Relaxed crystal structures

Ba3Zn5In2O11 (F-43m), relaxed in HSE06:
{"group": "F-43m", "cell": {"a": 13.373}, "sites": [["Ba", "24f", 0.2066, 0, 0], ["Zn", "16e", 0.417, 0.417, 0.417], ["Zn", "24g", 0.0811, 0.25, 0.25], ["In", "16e", 0.6652, 0.6652, 0.6652], ["O", "4a", 0, 0, 0], ["O", "4b", 0.5, 0.5, 0.5], ["O", "16e", 0.1585, 0.1585, 0.1585], ["O", "16e", 0.8308, 0.8308, 0.8308], ["O", "48h", 0.1654, 0.1654, 0.5027]]}

TlZnAsO4 (P21), relaxed in HSE06:
{"group": "P2_1", "cell": {"a": 9.023, "b": 5.685, "c": 9.114, "beta": 91.03}, "sites": [["Tl", "2a", 0.0027, 0, 0.3173], ["Tl", "2a", 0.4968, 0.9484, 0.1866], ["Zn", "2a", 0.1741, 0.9463, 0.9263], ["Zn", "2a", 0.3214, 0.4697, 0.4024], ["As", "2a", 0.1902, 0.4488, 0.066], ["As", "2a", 0.311, 0.969, 0.5994], ["O", "2a", 0.0215, 0.4779, 0.9855], ["O", "2a", 0.1771, 0.3857, 0.2458], ["O", "2a", 0.1837, 0.8724, 0.7189], ["O", "2a", 0.2751, 0.2544, 0.562], ["O", "2a", 0.2837, 0.2324, 0.9803], ["O", "2a", 0.2831, 0.7024, 0.0395], ["O", "2a", 0.2937, 0.8064, 0.4453], ["O", "2a", 0.4804, 0.9412, 0.6784]]}

TlZnPO4 (P21), relaxed in HSE06:
{"group": "P2_1", "cell": {"a": 8.829, "b": 5.504, "c": 8.972, "beta": 90.61}, "sites": [["Tl", "2a", 0.0027, 0, 0.1867], ["Tl", "2a", 0.4937, 0.5313, 0.6872], ["Zn", "2a", 0.1733, 0.015, 0.5952], ["Zn", "2a", 0.327, 0.4917, 0.0751], ["P", "2a", 0.1936, 0.5145, 0.4021], ["P", "2a", 0.306, 0.9928, 0.9296], ["O", "2a", 0.0336, 0.4941, 0.3339], ["O", "2a", 0.2104, 0.3549, 0.5422], ["O", "2a", 0.22, 0.785, 0.0087], ["O", "2a", 0.2216, 0.2328, 0.9612], ["O", "2a", 0.2291, 0.7808, 0.4425], ["O", "2a", 0.3093, 0.4276, 0.2862], ["O", "2a", 0.3119, 0.9419, 0.7615], ["O", "2a", 0.4662, 0.0099, -0.0041]]}

Zn3(AsO4)2·4H2O (P-1), relaxed in HSE06:
{"group": "P-1", "cell": {"a": 5.508, "b": 6.011, "c": 7.618, "alpha": 92.83, "beta": 95.9, "gamma": 90.43}, "sites": [["Zn", "1a", 0, 0, 0], ["Zn", "2i", 0.3082, 0.2418, 0.3983], ["H", "2i", 0.2423, 0.3948, 0.034], ["H", "2i", 0.2555, 0.778, 0.7729], ["H", "2i", 0.2534, 0.3006, 0.8368], ["H", "2i", 0.3991, 0.7774, 0.9612], ["As", "2i", 0.1656, 0.7404, 0.3711], ["O", "2i", 0.1315, 0.2944, 0.6043], ["O", "2i", 0.1898, 0.9709, 0.251], ["O", "2i", 0.2352, 0.7719, 0.8995], ["O", "2i", 0.2666, 0.515, 0.2634], ["O", "2i", 0.2672, 0.2607, 0.9606], ["O", "2i", 0.3376, 0.7956, 0.564]]}
